Relaxed point defects in Sr4Bi4Th8Sb5Sn3 (P3m1)

Each is one defect in a periodic cell, named by the atoms that it adds and removes. Nearby atoms may have rearranged, and its site needn't be the most stable one. Unless it was free, the lattice is the bulk crystal's, which may come from another functional.

One Sr vacancy (Bi12Sb15Sn9Sr11Th24), relaxed in r2SCAN+rVV10:
71
Lattice="0 0 11.4104 13.7417 7.9338 0 -13.7417 7.9338 0" pbc="T T T"
Sr 0.026 0.049 0.004
Sr -6.871 3.967 0.005
Sr -2.234 3.964 0.003
Sr 6.814 3.967 0.006
Sr -4.579 7.933 0.003
Sr 0.031 7.886 0.003
Sr 4.551 7.887 0.004
Sr 9.159 7.933 0.004
Sr -9.189 7.983 0.006
Sr -2.291 11.9 0.005
Sr 2.29 11.903 0.004
Bi 2.283 1.374 2.1
Bi -9.16 5.297 2.065
Bi -4.576 5.293 2.089
Bi 0.058 5.255 2.063
Bi 4.532 5.27 2.1
Bi -6.858 9.249 2.095
Bi 11.451 9.248 2.094
Bi -2.291 9.251 2.089
Bi 2.297 9.26 2.094
Bi 6.858 9.25 2.09
Bi -4.586 13.218 2.065
Bi -0.001 13.237 2.09
Th -4.58 2.644 3.926
Th 0.014 2.673 3.894
Th 4.568 2.652 3.912
Th -11.433 6.632 3.897
Th -6.887 6.603 3.912
Th -2.239 6.582 3.89
Th 2.272 6.585 3.894
Th 6.862 6.585 3.897
Th 11.43 6.601 3.909
Th -4.582 10.597 3.912
Th 0.001 10.578 3.926
Th 4.579 10.602 3.909
Sn -6.871 3.967 5.77
Sn -2.299 3.968 5.77
Sn 2.29 3.967 5.773
Sn -9.157 7.927 5.77
Sb -4.572 7.929 5.763
Sn -0.005 7.94 5.77
Sb 4.584 7.94 5.768
Sn 9.152 7.929 5.765
Sn -6.863 11.9 5.77
Sn -2.29 11.901 5.77
Sn 2.29 11.911 5.765
Sb -0.003 15.862 5.768
Th -2.297 1.338 7.641
Th -9.162 5.293 7.626
Th -4.578 5.27 7.639
Th 0.018 5.279 7.647
Th 9.158 5.288 7.626
Th -6.904 9.275 7.648
Th -2.272 9.263 7.639
Th 2.273 9.254 7.641
Th 6.887 9.265 7.641
Th 0 13.204 7.641
Th 2.306 1.355 7.664
Th 4.56 5.259 7.664
Sb 0.007 2.64 9.341
Sb 2.298 6.608 9.341
Sb -4.579 2.648 9.401
Sb 4.563 2.655 9.377
Sb -6.866 6.614 9.377
Sb -2.3 6.617 9.372
Sb 6.867 6.618 9.372
Sb -4.581 10.573 9.377
Sb -0.002 10.575 9.401
Sb 4.583 10.569 9.376
Sb -2.281 14.548 9.376
Sb 2.283 14.546 9.372

One Th vacancy (Bi12Sb15Sn9Sr12Th23), relaxed in r2SCAN+rVV10:
71
Lattice="0 0 11.4104 13.7417 7.9338 0 -13.7417 7.9338 0" pbc="T T T"
Sr 0.007 0.007 0.008
Sr -6.848 3.975 0.03
Sr -2.288 3.989 0.033
Sr 2.268 3.98 0.031
Sr -9.156 7.925 0.012
Sr -4.556 7.92 0.044
Sr -0.018 7.921 0.033
Sr 4.578 7.924 0.008
Sr 9.158 7.939 0.007
Sr -6.861 11.901 0.012
Sr -2.286 11.877 0.03
Sr 2.284 11.9 0.007
Bi -0.043 5.314 2.118
Bi 4.596 5.289 2.105
Bi 9.164 5.291 2.086
Bi -11.444 9.242 2.105
Bi 6.856 9.244 2.105
Bi 11.458 9.242 2.09
Bi -6.871 9.256 2.096
Bi 2.306 9.257 2.09
Bi 0.003 13.242 2.105
Bi 4.581 13.219 2.086
Bi -4.524 5.317 2.162
Bi -2.286 9.193 2.162
Th -4.563 2.688 3.904
Th -0.013 2.722 3.874
Th -11.429 6.6 3.922
Th -6.825 6.598 3.902
Th 2.217 6.584 3.874
Th 6.891 6.598 3.922
Th 11.434 6.605 3.914
Th -4.546 10.545 3.902
Th -0.029 10.541 3.904
Th -9.157 10.576 3.933
Th 4.578 10.596 3.914
Sb 0.003 0.004 5.766
Sn -2.286 3.966 5.768
Sn 2.293 3.965 5.772
Sn 6.873 3.968 5.774
Sn -9.161 7.932 5.774
Sn 0.003 7.931 5.768
Sb 4.579 7.929 5.766
Sn 9.162 7.936 5.771
Sb -4.62 7.956 5.793
Sn -2.289 11.905 5.774
Sn 2.289 11.899 5.771
Sn 6.868 11.898 5.774
Th 2.309 1.336 7.64
Th -2.304 1.357 7.63
Th -9.159 5.289 7.626
Th -4.563 5.297 7.599
Th -0.015 5.298 7.601
Th 4.578 5.266 7.64
Th -2.289 9.237 7.599
Th 2.254 9.25 7.63
Th 6.89 9.269 7.639
Th -4.579 13.221 7.626
Th -0.001 13.2 7.639
Th -6.879 9.261 7.654
Sb 0.006 2.638 9.37
Sb -4.585 2.656 9.385
Sb 4.568 2.652 9.41
Sb -11.458 6.615 9.372
Sb -6.864 6.602 9.379
Sb -2.298 6.616 9.359
Sb 2.299 6.609 9.37
Sb 6.864 6.616 9.372
Sb 11.461 6.625 9.369
Sb -4.57 10.577 9.379
Sb -0.012 10.577 9.385
Sb 4.574 10.564 9.369

One Sn vacancy (Bi12Sb15Sn8Sr12Th24), relaxed in r2SCAN+rVV10:
71
Lattice="0 0 11.4104 13.7417 7.9338 0 -13.7417 7.9338 0" pbc="T T T"
Sr 6.867 3.966 0
Sr -9.163 7.938 0
Bi -2.267 1.328 2.104
Bi 2.282 1.352 2.131
Bi -9.163 5.294 2.066
Bi -4.575 5.295 2.087
Bi 0.028 5.273 2.108
Bi 4.551 5.281 2.131
Bi 9.156 5.288 2.066
Bi -2.292 9.248 2.087
Bi 2.297 9.233 2.104
Bi 6.862 9.249 2.086
Bi -6.884 9.264 2.106
Bi 0.002 13.234 2.086
Th -0.05 2.636 3.92
Th -6.878 6.586 3.932
Th -2.281 6.606 3.931
Th 6.894 6.606 3.929
Th 2.273 6.659 3.92
Th -9.118 10.553 3.933
Th -4.563 10.597 3.932
Th -0.008 10.593 3.941
Th 4.59 10.611 3.933
Th 9.144 10.578 3.941
Th -2.314 14.521 3.933
Th 2.307 14.528 3.929
Sb 0.002 0.004 5.767
Sn -6.87 3.968 5.769
Sn -2.279 3.965 5.768
Sn 6.86 3.968 5.768
Sn -9.168 7.943 5.768
Sb -4.58 7.934 5.767
Sn 0.007 7.925 5.768
Sb 4.578 7.93 5.767
Sn 9.161 7.934 5.769
Sn -2.29 11.9 5.769
Sn 2.29 11.901 5.769
Th -4.598 5.272 7.617
Th -0.044 5.315 7.613
Th 4.633 5.3 7.626
Th -11.435 9.206 7.626
Th -6.879 9.261 7.615
Th -2.284 9.28 7.617
Th 2.275 9.273 7.618
Th 6.893 9.279 7.616
Th 11.43 9.261 7.618
Th -4.563 13.223 7.609
Th -0.008 13.192 7.616
Th 4.589 13.208 7.609
Sb 0.031 2.653 9.329
Sb 2.298 6.58 9.329
Sb -4.574 2.646 9.398
Sb 4.551 2.661 9.351
Sb -11.458 6.637 9.359
Sb -6.869 6.62 9.377
Sb -2.275 6.603 9.357
Sb 6.846 6.604 9.359
Sb 11.461 6.62 9.378
Sb -4.587 10.572 9.377
Sb 0.002 10.573 9.398
Sb 4.578 10.566 9.378
Sr 0.003 0.004 11.408
Sr -6.871 3.967 11.409
Sr -2.286 3.968 11.407
Sr 2.291 3.967 11.407
Sr -4.581 7.934 11.408
Sr 0.001 7.93 11.407
Sr 4.579 7.93 11.408
Sr 9.162 7.934 11.408
Sr -2.29 11.9 11.409
Sr 2.29 11.9 11.408

One Bi vacancy (Bi11Sb15Sn9Sr12Th24), relaxed in r2SCAN+rVV10:
71
Lattice="0 0 11.4104 13.7417 7.9338 0 -13.7417 7.9338 0" pbc="T T T"
Sr 0.008 0.004 -0.001
Sr -2.299 3.971 0
Sr -0.008 7.939 0
Sr 4.581 7.925 -0.001
Sr 9.161 7.923 0
Sr 2.299 11.906 0
Bi -2.284 1.317 2.085
Bi 4.593 5.248 2.099
Bi -9.126 5.327 2.077
Bi -4.618 5.334 2.102
Bi -0.006 5.292 2.071
Bi 6.865 9.247 2.093
Bi -11.409 9.266 2.099
Bi -2.348 9.266 2.102
Bi 2.298 9.253 2.085
Bi -4.596 13.173 2.077
Bi 0.005 13.232 2.093
Th -0.006 2.664 3.919
Th -11.432 6.603 3.931
Th -2.276 6.603 3.932
Th 2.271 6.606 3.919
Th 6.888 6.599 3.931
Th 11.436 6.603 3.919
Th 0.005 10.577 3.929
Th 4.58 10.595 3.919
Th 9.164 10.575 3.929
Th 4.562 2.655 3.993
Th -6.888 6.581 3.987
Th -4.562 10.609 3.987
Sn -6.868 3.987 5.766
Sn -2.287 3.965 5.766
Sn 2.306 3.958 5.763
Sn 6.87 3.968 5.768
Sn -9.163 7.934 5.768
Sb -4.576 7.931 5.774
Sn 0.003 7.932 5.766
Sb 4.58 7.938 5.763
Sn 9.161 7.937 5.764
Sb 13.737 7.932 5.763
Sn -2.306 11.888 5.766
Sn 2.287 11.899 5.764
Th -2.306 1.331 7.624
Th 2.297 1.331 7.626
Th -4.576 5.269 7.628
Th 0.003 5.288 7.613
Th 4.577 5.279 7.626
Th 9.163 5.295 7.618
Th -6.886 9.265 7.617
Th -2.27 9.262 7.628
Th 2.275 9.265 7.624
Th 6.887 9.269 7.618
Th -0.003 13.202 7.618
Th 4.576 13.218 7.618
Sb -0.003 2.64 9.373
Sb -11.458 6.615 9.371
Sb -6.866 6.624 9.389
Sb -2.296 6.615 9.377
Sb 2.293 6.617 9.373
Sb 6.864 6.616 9.371
Sb -9.155 10.575 9.407
Sb -4.589 10.568 9.389
Sb 0.003 10.581 9.395
Sb 4.583 10.568 9.371
Sb 9.16 10.575 9.395
Sb -2.28 14.548 9.371
Sr 2.285 3.97 11.408
Sr 6.869 3.994 11.38
Sr -9.185 7.922 11.38
Sr -4.565 7.925 11.386
Sr -2.285 11.903 11.409
Sr 6.872 11.895 11.409

One Sb vacancy (Bi12Sb14Sn9Sr12Th24), relaxed in r2SCAN+rVV10:
71
Lattice="0 0 11.4104 13.7417 7.9338 0 -13.7417 7.9338 0" pbc="T T T"
Sr 0.001 0.008 -0.001
Sr -2.289 3.953 0.012
Sr 2.295 3.964 0.002
Sr -4.584 7.936 0.006
Sr 0.013 7.94 0.012
Sr 4.574 7.929 -0.001
Sr 9.16 7.942 -0.001
Sr -2.29 11.905 0.002
Sr 2.283 11.898 -0.001
Sr 6.867 11.898 0.002
Bi -2.284 1.322 2.089
Bi -4.572 5.3 2.076
Bi -0.007 5.293 2.056
Bi 4.582 5.293 2.093
Bi 9.163 5.291 2.069
Bi -2.295 9.243 2.076
Bi -11.454 9.252 2.093
Bi -6.861 9.251 2.084
Bi 2.294 9.251 2.089
Bi 6.861 9.253 2.094
Bi -0.002 13.233 2.094
Bi 4.58 13.22 2.069
Th 4.581 2.644 3.934
Th 0.003 2.658 3.919
Th -11.434 6.601 3.923
Th -6.89 6.605 3.919
Th -2.274 6.602 3.931
Th 2.28 6.602 3.919
Th 6.888 6.601 3.923
Th 11.434 6.601 3.927
Th -4.584 10.598 3.919
Th 0.004 10.581 3.928
Th 4.581 10.599 3.927
Th 9.161 10.573 3.928
Sn -6.856 3.978 5.772
Sn -2.29 3.97 5.776
Sn 2.276 3.975 5.773
Sn 6.869 3.967 5.77
Sb -13.741 7.932 5.769
Sn -9.162 7.935 5.77
Sb -4.58 7.934 5.769
Sn -0.002 7.932 5.776
Sb 4.582 7.934 5.769
Sn 9.161 7.933 5.771
Sn -2.292 11.882 5.772
Sn 2.291 11.901 5.771
Th -2.306 1.333 7.619
Th -4.611 5.253 7.568
Th 0.03 5.272 7.563
Th 4.587 5.27 7.627
Th 9.159 5.295 7.618
Th -11.432 9.26 7.627
Th -6.884 9.264 7.619
Th -2.274 9.301 7.568
Th 2.274 9.264 7.619
Th 6.883 9.262 7.627
Th 0.001 13.21 7.627
Th 4.575 13.222 7.618
Sb -4.57 2.682 9.386
Sb -0.009 2.675 9.364
Sb -11.459 6.615 9.378
Sb -6.825 6.603 9.363
Sb 2.26 6.604 9.364
Sb 6.865 6.616 9.378
Sb 11.458 6.619 9.373
Sb -4.551 10.543 9.363
Sb -9.157 10.576 9.393
Sb -0.027 10.551 9.386
Sb 4.577 10.569 9.373
Sr -9.155 7.929 11.409
Sr -6.863 11.897 11.409
